Relaxed structures from a DFT study of interstitial Na at the Si core of the basal 90° Shockley partial in SiC (P63mc)

They can include metastable forms and reference structures, such as a clean host or a free molecule. Learned potentials proposed many of the starting structures, and made any amorphous part.

The defect in the dipole's cell (C448NaSi448, charge +1), relaxed in r2SCAN:
897
Lattice="19.5527 -20.1928 -1.5565 17.7566 20.1928 1.5522 0 0 12.3107" pbc="T T T"
Si 8.974 -2.385 -0.185
C 8.89 -5.502 -0.064
Si 30.433 -2.117 -0.053
C 17.581 -17.966 -0.016
Si 19.373 -17.342 -0.01
C 19.455 -15.45 -0.011
Si 15.94 -14.795 -0.013
Si 21.244 -14.825 -0.012
C 15.969 -12.906 -0.012
C 21.283 -12.922 -0.013
Si 14.206 -12.273 -0.013
Si 19.512 -12.29 -0.012
Si 24.853 -12.314 -0.019
C 14.204 -10.401 -0.013
C 19.52 -10.397 -0.011
C 24.866 -10.401 -0.012
Si 12.429 -9.787 -0.015
Si 17.741 -9.767 -0.011
Si 23.084 -9.761 -0.011
Si 28.436 -9.771 -0.015
C 12.411 -7.915 -0.02
C 17.72 -7.873 -0.01
C 23.077 -7.847 -0.007
C 28.449 -7.842 -0.009
Si 8.883 -7.349 -0.036
Si 14.17 -7.282 -0.012
Si 19.488 -7.244 -0.008
Si 24.86 -7.208 -0.006
Si 30.245 -7.226 -0.021
C 14.129 -5.405 -0.009
C 19.435 -5.351 -0.006
C 24.834 -5.289 0
C 30.28 -5.311 -0.029
Si 10.644 -4.885 -0.02
Si 5.411 -4.809 -0.022
Si 15.872 -4.748 -0.006
Si 21.197 -4.71 -0.006
Si 32.101 -4.701 -0.016
Si 26.636 -4.648 0.028
C 10.653 -3.055 -0.009
C 5.493 -2.924 -0.019
C 15.771 -2.857 0.002
C 21.078 -2.811 -0.009
C 32.198 -2.793 -0.027
Si 13.985 -2.254 0.004
Si 3.794 -2.237 0.01
Si 19.253 -2.196 -0.004
Si 24.578 -2.148 -0.029
C 13.781 -0.366 0.027
C 19.047 -0.311 -0.003
C 36.016 -0.304 -0.008
C 26.616 -2.728 0.091
C 4.057 -0.345 0.07
Si 5.934 0.244 0.122
Si 11.988 0.229 0.071
Si 27.185 0.614 0.34
Si 9.405 0.204 1.201
C 8.073 -3.026 1.362
Si 24.944 0.752 1.36
C 8.966 2.095 1.413
C 20.233 -17.98 1.532
C 22.119 -15.466 1.529
C 16.806 -15.434 1.525
Si 23.92 -14.853 1.522
Si 18.585 -14.809 1.526
C 13.325 -12.883 1.526
C 18.622 -12.913 1.526
C 23.953 -12.941 1.522
Si 16.856 -12.282 1.526
Si 22.178 -12.298 1.526
C 11.549 -10.407 1.525
C 16.859 -10.399 1.526
C 22.191 -10.396 1.528
C 27.541 -10.414 1.524
Si 9.773 -9.802 1.523
Si 15.084 -9.776 1.526
Si 20.407 -9.765 1.529
Si 25.762 -9.762 1.527
C 9.765 -7.939 1.51
C 15.062 -7.893 1.525
C 20.39 -7.864 1.531
C 25.766 -7.835 1.533
Si 11.529 -7.323 1.525
Si 16.822 -7.257 1.529
Si 22.165 -7.233 1.532
Si 27.56 -7.207 1.537
C 6.258 -5.453 1.515
C 11.509 -5.463 1.529
C 16.771 -5.371 1.533
C 22.117 -5.334 1.535
Si 8.031 -4.874 1.456
Si 13.24 -4.786 1.53
Si 18.522 -4.727 1.533
Si 23.891 -4.695 1.538
Si 29.432 -4.714 1.534
C 2.893 -2.87 1.541
C 13.166 -2.896 1.542
C 18.407 -2.833 1.536
C 23.762 -2.787 1.545
C 29.596 -2.822 1.531
Si 6.374 -2.356 1.525
Si 11.394 -2.31 1.526
Si 16.603 -2.216 1.542
Si 21.911 -2.169 1.536
Si 33.14 -2.177 1.525
C 1.348 -0.316 1.55
C 21.677 -0.285 1.531
C 33.368 -0.284 1.498
Si 19.875 0.334 1.54
Si 35.17 0.336 1.522
Si 29.935 0.39 1.512
C 19.716 2.225 1.541
C 24.87 2.523 1.543
Si 5.183 2.796 1.544
Si 10.751 2.756 1.515
Si 16.147 2.823 1.546
Si 21.454 2.878 1.539
Si 31.862 2.893 1.54
C 5.248 4.697 1.535
C 10.687 4.658 1.531
C 16.065 4.713 1.542
C 21.391 4.759 1.543
C 31.92 4.779 1.54
Si 7.056 5.305 1.508
Si 12.468 5.313 1.539
Si 17.834 5.358 1.542
Si 23.136 5.426 1.549
Si 28.429 5.472 1.545
C 7.077 7.227 1.527
C 12.444 7.224 1.541
C 17.797 7.252 1.542
C 23.115 7.298 1.545
C 28.426 7.331 1.54
Si 10.655 7.848 1.538
Si 16.012 7.87 1.543
Si 21.337 7.897 1.543
Si 26.651 7.926 1.546
C 10.661 9.766 1.542
C 16.008 9.764 1.544
C 21.328 9.772 1.541
C 26.644 9.784 1.537
Si 14.232 10.398 1.544
Si 19.557 10.4 1.543
Si 24.867 10.39 1.539
C 14.256 12.305 1.546
C 19.573 12.29 1.544
C 24.866 12.256 1.534
Si 16.045 12.928 1.546
Si 21.349 12.903 1.541
C 16.103 14.822 1.548
C 21.392 14.783 1.542
Si 17.899 15.45 1.548
Si 16.268 17.994 1.55
C 27.578 -5.283 1.551
Si 27.885 -2.248 1.596
C 11.154 -0.421 1.592
C 16.386 -0.33 1.559
Si 3.155 0.303 1.567
Si 14.564 0.285 1.583
C 3.354 2.194 1.55
C 14.378 2.178 1.55
C 30.082 2.284 1.55
Si 26.662 3.03 1.599
C 26.663 4.873 1.571
C 18.013 17.346 1.554
Na 26.017 -1.124 1.718
C 28.162 -0.28 1.704
C 6.746 -0.521 1.758
C 8.278 -0.526 2.471
Si 8.809 -2.356 2.905
Si 8.883 -7.336 3.045
C 8.879 -5.477 3.019
Si 10.618 -4.83 3.049
C 30.825 -0.256 3.008
C 24.363 -0.209 2.996
Si 32.573 0.359 3.048
Si 7.941 2.718 2.971
C 7.954 4.64 3.026
C 17.575 -17.965 3.064
Si 19.368 -17.341 3.068
C 19.452 -15.449 3.066
Si 15.949 -14.783 3.065
Si 21.241 -14.824 3.066
C 15.976 -12.898 3.066
C 21.281 -12.922 3.065
Si 14.208 -12.277 3.067
Si 19.51 -12.29 3.066
Si 24.855 -12.316 3.059
C 14.206 -10.404 3.066
C 19.519 -10.398 3.067
C 24.867 -10.402 3.065
Si 12.432 -9.793 3.063
Si 17.74 -9.769 3.067
Si 23.084 -9.763 3.067
Si 28.436 -9.771 3.067
C 12.418 -7.925 3.059
C 17.718 -7.875 3.068
C 23.076 -7.85 3.07
C 28.449 -7.843 3.079
Si 14.172 -7.283 3.063
Si 19.486 -7.245 3.07
Si 24.859 -7.213 3.073
Si 30.246 -7.227 3.082
C 14.132 -5.406 3.064
C 19.432 -5.354 3.073
C 24.832 -5.295 3.079
C 30.282 -5.312 3.095
Si 5.412 -4.815 3.064
Si 15.871 -4.747 3.071
Si 21.193 -4.714 3.074
Si 26.638 -4.66 3.092
Si 32.108 -4.709 3.079
C 5.499 -2.938 3.072
C 10.575 -2.936 3.056
C 15.767 -2.853 3.079
C 21.07 -2.816 3.077
C 26.618 -2.757 3.104
C 32.217 -2.812 3.086
Si 3.789 -2.246 3.08
Si 13.976 -2.247 3.086
Si 19.248 -2.197 3.077
Si 24.551 -2.184 3.138
Si 30.469 -2.123 3.091
C 13.696 -0.366 3.14
C 3.975 -0.349 3.109
C 19.037 -0.313 3.075
C 36.006 -0.303 3.074
Si 5.767 0.241 3.145
Si 0.509 0.321 3.092
Si 17.236 0.313 3.087
Si 22.518 0.374 3.06
C 6.069 2.131 3.067
C 11.66 2.119 3.086
C 17.064 2.206 3.082
C 22.339 2.26 3.083
C 32.711 2.253 3.073
C 27.518 2.368 3.131
Si 2.489 2.83 3.092
Si 13.449 2.782 3.09
Si 18.815 2.848 3.08
Si 34.488 2.87 3.074
Si 24.04 2.978 3.121
Si 29.276 2.999 3.084
C 13.376 4.68 3.08
C 18.737 4.733 3.08
C 24.018 4.834 3.108
C 29.297 4.85 3.078
Si 9.758 5.276 3.065
Si 15.154 5.335 3.082
Si 20.494 5.382 3.083
Si 31.07 5.437 3.079
Si 25.778 5.463 3.108
C 9.758 7.205 3.075
C 15.122 7.238 3.082
C 20.461 7.268 3.082
C 25.767 7.323 3.09
Si 7.978 7.857 3.07
Si 13.334 7.857 3.082
Si 18.681 7.882 3.081
Si 23.99 7.916 3.086
Si 29.311 7.924 3.081
C 13.335 9.763 3.083
C 18.672 9.768 3.081
C 23.983 9.778 3.079
Si 11.557 10.41 3.082
Si 16.899 10.399 3.082
Si 22.21 10.397 3.08
C 11.575 12.334 3.086
C 16.921 12.297 3.084
C 22.218 12.275 3.079
Si 13.374 12.943 3.085
Si 18.702 12.92 3.084
Si 23.991 12.873 3.073
C 13.422 14.846 3.086
C 18.758 14.809 3.086
Si 20.543 15.43 3.084
Si 15.234 15.464 3.087
C 15.343 17.363 3.088
Si 18.918 17.98 3.094
Si 11.817 0.22 3.187
Si 27.89 0.557 3.438
Si 8.339 0.214 4.293
C 8.059 -3.005 4.495
Si 29.978 0.536 4.469
C 8.795 2.081 4.503
C 20.231 -17.978 4.606
Si 22.039 -17.36 4.61
C 22.119 -15.465 4.603
C 16.803 -15.436 4.604
Si 23.919 -14.851 4.597
Si 18.584 -14.811 4.606
C 13.321 -12.89 4.605
C 18.622 -12.914 4.605
C 23.953 -12.94 4.597
Si 16.856 -12.282 4.606
Si 22.178 -12.299 4.603
C 11.55 -10.409 4.602
C 16.859 -10.399 4.606
C 22.19 -10.397 4.606
C 27.54 -10.416 4.602
Si 9.774 -9.804 4.597
Si 15.083 -9.775 4.604
Si 20.407 -9.765 4.606
Si 25.762 -9.762 4.605
C 9.766 -7.942 4.583
C 15.061 -7.891 4.604
C 20.39 -7.864 4.608
C 25.764 -7.837 4.612
Si 11.528 -7.32 4.589
Si 16.822 -7.257 4.607
Si 22.165 -7.234 4.61
Si 27.552 -7.197 4.621
C 6.259 -5.459 4.596
C 11.507 -5.457 4.582
C 16.769 -5.372 4.61
C 22.118 -5.334 4.614
C 27.546 -5.268 4.638
Si 8.022 -4.865 4.555
Si 13.247 -4.797 4.604
Si 18.521 -4.728 4.612
Si 23.893 -4.701 4.625
Si 29.351 -4.623 4.614
C 2.896 -2.864 4.621
C 13.18 -2.918 4.613
C 18.405 -2.834 4.616
C 29.355 -2.642 4.604
Si 11.414 -2.363 4.626
Si 6.378 -2.297 4.608
Si 16.603 -2.216 4.619
Si 21.905 -2.171 4.622
Si 33.15 -2.178 4.615
C 1.363 -0.317 4.64
C 16.399 -0.331 4.625
C 21.674 -0.291 4.588
C 33.365 -0.284 4.605
Si 14.589 0.287 4.641
Si 19.873 0.332 4.607
Si 35.166 0.337 4.616
Si 25.101 0.398 4.597
C 3.368 2.189 4.634
C 14.394 2.18 4.623
C 19.711 2.224 4.618
C 24.949 2.296 4.625
C 30.137 2.386 4.614
Si 10.681 2.683 4.599
Si 5.203 2.781 4.627
Si 16.155 2.826 4.621
Si 21.448 2.875 4.622
Si 31.892 2.936 4.614
C 10.654 4.618 4.61
C 5.256 4.686 4.615
C 16.069 4.714 4.62
C 21.387 4.759 4.622
C 26.66 4.834 4.643
C 31.938 4.807 4.616
Si 7.063 5.291 4.588
Si 12.451 5.293 4.616
Si 17.835 5.359 4.62
Si 23.13 5.437 4.633
Si 28.425 5.45 4.628
C 7.08 7.219 4.605
C 12.436 7.213 4.618
C 17.798 7.253 4.62
C 23.11 7.304 4.626
C 28.424 7.317 4.62
Si 10.653 7.848 4.615
Si 16.013 7.87 4.62
Si 21.335 7.9 4.622
Si 26.651 7.922 4.625
C 10.661 9.766 4.62
C 16.009 9.765 4.621
C 21.326 9.773 4.619
C 26.644 9.779 4.615
Si 14.232 10.4 4.621
Si 19.556 10.401 4.621
Si 24.869 10.391 4.616
C 14.255 12.308 4.624
C 19.572 12.289 4.622
C 24.868 12.259 4.611
Si 16.045 12.929 4.624
Si 21.348 12.901 4.62
C 16.102 14.823 4.626
C 21.391 14.781 4.621
Si 17.899 15.451 4.626
C 18.012 17.349 4.632
Si 16.264 17.994 4.63
C 23.76 -2.793 4.659
Si 27.393 -2.082 4.682
C 6.595 -0.402 4.687
Si 3.183 0.298 4.666
Si 26.664 2.975 4.667
C 11.023 -0.534 4.835
C 26.882 -0.243 4.778
C 9.482 -0.554 5.513
Si 8.974 -2.385 5.97
C 17.579 -17.966 6.139
Si 19.372 -17.342 6.145
C 19.454 -15.45 6.144
Si 15.939 -14.795 6.142
Si 21.243 -14.825 6.144
C 15.969 -12.906 6.143
C 21.283 -12.922 6.143
Si 14.205 -12.274 6.142
Si 19.512 -12.29 6.144
Si 24.853 -12.315 6.137
C 14.204 -10.402 6.142
C 19.52 -10.397 6.145
C 24.866 -10.402 6.143
Si 12.429 -9.788 6.14
Si 17.741 -9.767 6.144
Si 23.084 -9.761 6.145
Si 28.436 -9.771 6.143
C 12.411 -7.916 6.135
C 17.719 -7.874 6.146
C 23.076 -7.848 6.149
Si 8.884 -7.349 6.119
Si 14.17 -7.282 6.143
Si 19.486 -7.245 6.148
Si 30.241 -7.216 6.142
C 8.89 -5.501 6.091
C 14.128 -5.406 6.147
C 30.269 -5.296 6.139
Si 10.644 -4.885 6.136
Si 5.411 -4.809 6.133
Si 15.871 -4.749 6.15
Si 32.092 -4.695 6.146
C 10.653 -3.055 6.146
C 5.494 -2.924 6.136
C 32.173 -2.788 6.14
Si 30.388 -2.114 6.129
C 24.225 -0.262 6.102
C 36.015 -0.304 6.148
C 30.643 -0.221 6.076
Si 22.478 0.355 6.133
Si 32.503 0.37 6.122
C 11.686 2.121 6.142
Si 7.952 2.722 6.09
C 7.957 4.643 6.126
Si 9.758 5.279 6.145
Si 7.978 7.857 6.148
C 28.448 -7.842 6.153
Si 24.86 -7.21 6.152
C 19.432 -5.353 6.15
C 24.831 -5.294 6.161
Si 21.193 -4.712 6.153
Si 26.624 -4.631 6.192
C 15.77 -2.858 6.157
C 21.067 -2.814 6.158
Si 13.984 -2.254 6.159
Si 3.794 -2.237 6.165
Si 19.248 -2.197 6.157
Si 24.641 -2.114 6.191
C 13.781 -0.366 6.183
C 4.057 -0.345 6.226
C 19.045 -0.312 6.157
Si 11.987 0.229 6.226
Si 0.504 0.323 6.166
Si 17.23 0.312 6.168
C 6.099 2.14 6.183
C 17.062 2.205 6.164
C 22.34 2.249 6.151
C 32.697 2.255 6.152
C 27.51 2.351 6.218
Si 13.461 2.794 6.153
Si 18.815 2.845 6.161
Si 24.057 2.943 6.154
Si 29.266 2.946 6.17
Si 34.482 2.867 6.156
C 13.38 4.687 6.156
C 18.736 4.731 6.16
C 24.023 4.809 6.157
C 29.291 4.818 6.164
Si 15.157 5.338 6.157
Si 20.493 5.38 6.161
Si 25.78 5.447 6.177
Si 31.062 5.425 6.157
C 9.759 7.207 6.153
C 15.124 7.239 6.158
C 20.46 7.267 6.16
C 25.768 7.313 6.164
Si 13.334 7.856 6.156
Si 18.68 7.881 6.16
Si 23.992 7.913 6.162
Si 29.31 7.922 6.157
C 13.337 9.761 6.159
C 18.672 9.767 6.16
C 23.984 9.776 6.156
Si 11.559 10.405 6.162
Si 16.899 10.399 6.16
Si 22.211 10.396 6.158
C 11.582 12.321 6.169
C 16.921 12.297 6.162
C 22.218 12.274 6.157
Si 13.377 12.941 6.167
Si 18.703 12.92 6.161
Si 23.992 12.87 6.152
C 13.429 14.841 6.172
C 18.758 14.81 6.164
Si 20.544 15.432 6.163
Si 15.236 15.463 6.168
C 15.35 17.361 6.172
Si 18.92 17.981 6.174
C 26.564 -2.69 6.253
Si 5.934 0.244 6.277
Si 27.165 0.534 6.517
Si 9.404 0.204 7.356
C 8.073 -3.026 7.517
Si 8.031 -4.874 7.612
Si 25.074 0.538 7.555
C 8.966 2.095 7.568
C 20.233 -17.98 7.687
C 22.119 -15.466 7.684
C 16.806 -15.433 7.68
Si 23.92 -14.853 7.677
Si 18.585 -14.809 7.681
C 13.325 -12.882 7.682
C 18.622 -12.913 7.682
C 23.953 -12.941 7.677
Si 16.856 -12.282 7.681
Si 22.178 -12.298 7.681
C 11.549 -10.408 7.68
C 16.859 -10.399 7.682
C 22.191 -10.396 7.684
C 27.541 -10.415 7.68
Si 9.773 -9.803 7.677
Si 15.084 -9.776 7.681
Si 20.408 -9.765 7.684
Si 25.762 -9.762 7.682
C 9.765 -7.94 7.665
C 15.062 -7.893 7.681
C 20.391 -7.863 7.686
C 25.765 -7.837 7.689
Si 11.529 -7.323 7.68
Si 16.822 -7.258 7.685
Si 22.166 -7.231 7.687
Si 27.554 -7.198 7.693
C 6.258 -5.453 7.67
C 11.509 -5.463 7.684
C 16.769 -5.372 7.688
C 22.118 -5.332 7.69
C 27.561 -5.273 7.707
Si 13.24 -4.786 7.685
Si 18.521 -4.728 7.69
Si 23.891 -4.682 7.696
Si 29.392 -4.663 7.69
C 2.894 -2.87 7.696
C 13.166 -2.896 7.697
C 18.402 -2.834 7.694
C 23.772 -2.783 7.702
C 29.459 -2.763 7.689
Si 6.375 -2.356 7.681
Si 11.394 -2.31 7.681
Si 16.6 -2.216 7.699
Si 21.929 -2.174 7.694
Si 33.128 -2.176 7.681
C 11.154 -0.421 7.747
C 1.349 -0.316 7.705
C 16.384 -0.331 7.715
C 21.685 -0.292 7.688
C 33.364 -0.283 7.653
Si 3.156 0.303 7.722
Si 14.563 0.285 7.739
Si 19.883 0.331 7.697
Si 35.167 0.336 7.677
Si 29.927 0.394 7.675
C 3.354 2.194 7.705
C 14.378 2.178 7.706
C 19.719 2.223 7.697
C 30.08 2.287 7.709
C 24.907 2.389 7.703
Si 5.183 2.796 7.699
Si 10.75 2.756 7.67
Si 16.147 2.823 7.701
Si 21.461 2.871 7.694
Si 31.858 2.894 7.696
C 5.248 4.696 7.691
C 10.687 4.658 7.686
C 16.064 4.713 7.698
C 21.392 4.754 7.699
C 26.662 4.848 7.724
C 31.919 4.779 7.696
Si 7.056 5.305 7.664
Si 12.468 5.313 7.695
Si 17.832 5.358 7.697
Si 23.141 5.413 7.703
Si 28.425 5.461 7.699
C 7.077 7.227 7.683
C 12.444 7.224 7.696
C 17.796 7.252 7.698
C 23.116 7.289 7.7
C 28.425 7.323 7.695
Si 10.655 7.848 7.694
Si 16.011 7.87 7.698
Si 21.339 7.894 7.698
Si 26.65 7.921 7.7
C 10.66 9.766 7.699
C 16.008 9.764 7.699
C 21.329 9.77 7.697
C 26.644 9.78 7.691
Si 14.232 10.398 7.7
Si 19.558 10.399 7.698
Si 24.868 10.39 7.693
C 14.257 12.305 7.704
C 19.574 12.289 7.699
C 24.867 12.255 7.689
Si 16.046 12.927 7.702
Si 21.349 12.902 7.696
C 16.103 14.822 7.705
C 21.392 14.783 7.697
Si 17.899 15.45 7.705
C 18.013 17.346 7.711
Si 16.268 17.994 7.708
Si 27.667 -2.096 7.766
Si 26.66 2.994 7.75
C 6.747 -0.521 7.913
C 28.152 -0.24 7.887
C 8.278 -0.526 8.627
Si 8.809 -2.356 9.061
Si 7.941 2.718 9.127
C 17.576 -17.965 9.218
Si 19.369 -17.341 9.223
C 19.452 -15.448 9.221
Si 15.95 -14.782 9.22
Si 21.241 -14.824 9.221
C 15.976 -12.898 9.221
C 21.281 -12.921 9.22
Si 14.209 -12.275 9.221
Si 19.51 -12.289 9.221
Si 24.855 -12.316 9.214
C 14.206 -10.403 9.221
C 19.519 -10.397 9.223
C 24.867 -10.402 9.221
Si 12.432 -9.792 9.218
Si 17.74 -9.768 9.222
Si 23.085 -9.761 9.222
Si 28.436 -9.769 9.22
C 12.418 -7.925 9.214
C 17.719 -7.875 9.223
C 23.077 -7.847 9.226
C 28.447 -7.839 9.23
Si 8.883 -7.336 9.199
Si 14.172 -7.283 9.218
Si 19.486 -7.245 9.225
Si 24.861 -7.208 9.226
Si 30.241 -7.215 9.231
C 8.879 -5.477 9.174
C 14.132 -5.406 9.22
C 19.432 -5.354 9.228
C 24.835 -5.293 9.228
C 30.271 -5.295 9.239
Si 5.412 -4.815 9.219
Si 10.618 -4.83 9.204
Si 15.87 -4.747 9.227
Si 21.194 -4.712 9.228
Si 32.098 -4.702 9.229
Si 26.628 -4.628 9.236
C 5.499 -2.938 9.227
C 10.575 -2.936 9.211
C 15.766 -2.854 9.235
C 21.07 -2.818 9.227
C 32.193 -2.805 9.232
C 26.576 -2.688 9.242
Si 3.789 -2.246 9.235
Si 13.975 -2.247 9.241
Si 19.251 -2.199 9.23
Si 24.686 -2.117 9.198
Si 30.425 -2.116 9.221
C 19.038 -0.315 9.228
C 30.821 -0.251 9.165
C 36.006 -0.303 9.228
C 24.405 -0.235 9.155
Si 0.509 0.321 9.247
Si 17.237 0.313 9.241
Si 22.544 0.365 9.203
Si 32.568 0.36 9.204
C 6.069 2.131 9.222
C 11.66 2.119 9.242
C 17.065 2.205 9.237
C 22.349 2.251 9.236
C 32.71 2.254 9.228
Si 2.489 2.83 9.247
Si 13.449 2.782 9.245
Si 18.816 2.847 9.233
Si 24.063 2.94 9.25
Si 34.487 2.87 9.229
Si 29.277 3.001 9.244
C 7.954 4.64 9.181
C 13.375 4.68 9.236
C 18.736 4.733 9.235
C 29.298 4.852 9.235
Si 9.758 5.276 9.22
Si 15.154 5.335 9.237
Si 20.493 5.38 9.235
Si 31.07 5.438 9.234
C 9.758 7.204 9.231
C 15.122 7.238 9.237
C 20.46 7.267 9.236
C 25.767 7.318 9.242
Si 7.978 7.857 9.226
Si 13.333 7.857 9.237
Si 18.68 7.882 9.236
Si 23.992 7.915 9.236
Si 29.31 7.923 9.234
C 13.334 9.764 9.239
C 18.673 9.767 9.237
C 23.984 9.778 9.232
Si 11.556 10.412 9.238
Si 16.9 10.399 9.238
Si 22.211 10.397 9.235
C 11.574 12.337 9.242
C 16.923 12.296 9.24
C 22.218 12.275 9.234
Si 13.373 12.946 9.24
Si 18.703 12.919 9.239
Si 23.991 12.873 9.228
C 13.42 14.847 9.241
C 18.759 14.808 9.241
Si 20.544 15.429 9.239
Si 15.231 15.465 9.242
C 15.337 17.364 9.243
Si 18.919 17.98 9.249
C 13.695 -0.366 9.296
C 3.975 -0.349 9.264
Si 5.767 0.241 9.301
Si 11.816 0.22 9.343
C 27.523 2.379 9.3
C 24.026 4.809 9.252
Si 25.779 5.455 9.255
Si 27.873 0.566 9.595
Si 8.339 0.213 10.448
Si 29.974 0.537 10.623
C 9.766 -7.941 10.738
Si 11.528 -7.32 10.744
C 11.507 -5.457 10.737
Si 8.022 -4.865 10.711
C 8.059 -3.005 10.651
C 23.79 -2.776 10.738
C 21.682 -0.291 10.732
Si 25.112 0.399 10.747
C 8.795 2.081 10.658
Si 7.063 5.291 10.743
C 20.232 -17.978 10.761
Si 22.039 -17.359 10.765
C 22.119 -15.464 10.758
C 16.804 -15.435 10.76
Si 23.919 -14.851 10.752
Si 18.584 -14.81 10.761
C 13.323 -12.886 10.76
C 18.622 -12.914 10.761
C 23.953 -12.94 10.753
Si 16.856 -12.282 10.761
Si 22.178 -12.298 10.758
C 11.55 -10.406 10.757
C 16.859 -10.398 10.762
C 22.191 -10.396 10.761
C 27.54 -10.415 10.756
Si 9.773 -9.803 10.752
Si 15.084 -9.774 10.759
Si 20.408 -9.764 10.761
Si 25.762 -9.761 10.76
C 15.061 -7.891 10.759
C 20.392 -7.862 10.764
C 25.764 -7.835 10.766
Si 16.822 -7.257 10.762
Si 22.168 -7.229 10.764
Si 27.551 -7.193 10.768
C 6.259 -5.459 10.752
C 16.77 -5.372 10.765
C 22.124 -5.328 10.767
C 27.545 -5.26 10.78
Si 13.246 -4.797 10.759
Si 18.522 -4.728 10.767
Si 23.901 -4.687 10.761
Si 29.35 -4.619 10.764
C 2.896 -2.864 10.775
C 13.18 -2.918 10.769
C 18.406 -2.834 10.77
C 29.354 -2.637 10.764
Si 11.413 -2.363 10.781
Si 6.378 -2.297 10.763
Si 16.604 -2.217 10.773
Si 21.924 -2.171 10.755
Si 33.15 -2.177 10.756
Si 27.397 -2.067 10.832
C 6.595 -0.402 10.843
C 1.363 -0.317 10.795
C 16.399 -0.331 10.779
C 33.368 -0.284 10.757
Si 3.183 0.298 10.821
Si 14.589 0.287 10.796
Si 19.877 0.332 10.756
Si 35.167 0.337 10.769
C 3.368 2.189 10.789
C 14.394 2.18 10.778
C 19.712 2.223 10.771
C 24.952 2.3 10.79
C 30.14 2.389 10.773
Si 10.681 2.683 10.754
Si 5.203 2.781 10.783
Si 16.155 2.826 10.776
Si 21.449 2.875 10.766
Si 31.894 2.937 10.769
Si 26.664 2.995 10.818
C 10.654 4.618 10.766
C 5.255 4.686 10.771
C 16.069 4.714 10.775
C 21.388 4.759 10.772
C 26.659 4.848 10.799
C 31.94 4.808 10.772
Si 12.45 5.293 10.772
Si 17.835 5.359 10.774
Si 23.129 5.441 10.769
Si 28.427 5.456 10.782
C 7.08 7.219 10.76
C 12.436 7.213 10.773
C 17.798 7.253 10.775
C 23.11 7.307 10.773
C 28.425 7.321 10.776
Si 10.653 7.849 10.77
Si 16.013 7.87 10.775
Si 21.334 7.901 10.774
Si 26.651 7.924 10.777
C 10.66 9.767 10.774
C 16.009 9.764 10.776
C 21.326 9.774 10.774
C 26.644 9.781 10.769
Si 14.233 10.401 10.776
Si 19.556 10.401 10.776
Si 24.868 10.392 10.77
C 14.257 12.307 10.778
C 19.573 12.289 10.777
C 24.868 12.26 10.766
Si 16.046 12.928 10.778
Si 21.348 12.902 10.775
C 16.103 14.823 10.779
C 21.392 14.781 10.776
Si 17.899 15.451 10.78
C 18.012 17.349 10.786
Si 16.265 17.994 10.782
C 11.023 -0.534 10.991
C 26.884 -0.224 10.961
C 9.482 -0.554 11.668
C 30.656 -0.224 12.228
Si 7.952 2.722 12.246
C 24.222 -0.252 12.262
Si 0.504 0.323 12.321
Si 17.231 0.313 12.321
Si 22.464 0.358 12.279
Si 32.511 0.371 12.275
C 6.099 2.14 12.338
C 11.687 2.121 12.297
C 17.062 2.205 12.318
C 22.335 2.257 12.304
C 32.701 2.255 12.307
Si 13.461 2.794 12.308
Si 18.816 2.846 12.313
Si 34.485 2.868 12.311
Si 24.032 2.998 12.279
Si 29.28 2.965 12.325
C 7.957 4.644 12.281
C 13.38 4.687 12.311
C 18.737 4.732 12.314
C 24.015 4.845 12.3
C 29.296 4.831 12.321
Si 9.758 5.279 12.3
Si 15.157 5.338 12.312
Si 20.494 5.381 12.313
Si 31.067 5.431 12.312
Si 25.779 5.464 12.329
C 9.759 7.207 12.308
C 15.124 7.239 12.313
C 20.461 7.268 12.314
C 25.768 7.324 12.319
Si 7.978 7.857 12.302
Si 13.335 7.856 12.311
Si 18.681 7.882 12.314
Si 23.99 7.916 12.314
Si 29.312 7.926 12.312
C 13.337 9.761 12.313
C 18.672 9.767 12.315
C 23.983 9.778 12.31
Si 11.559 10.405 12.313
Si 16.899 10.399 12.315
Si 22.21 10.397 12.313
C 11.582 12.322 12.315
C 16.921 12.297 12.317
C 22.218 12.274 12.312
Si 13.377 12.941 12.318
Si 18.702 12.92 12.316
Si 23.992 12.87 12.307
C 13.429 14.841 12.319
C 18.758 14.81 12.318
Si 20.544 15.432 12.318
Si 15.236 15.463 12.319
C 15.35 17.361 12.32
Si 18.92 17.981 12.328
C 27.518 2.401 12.376
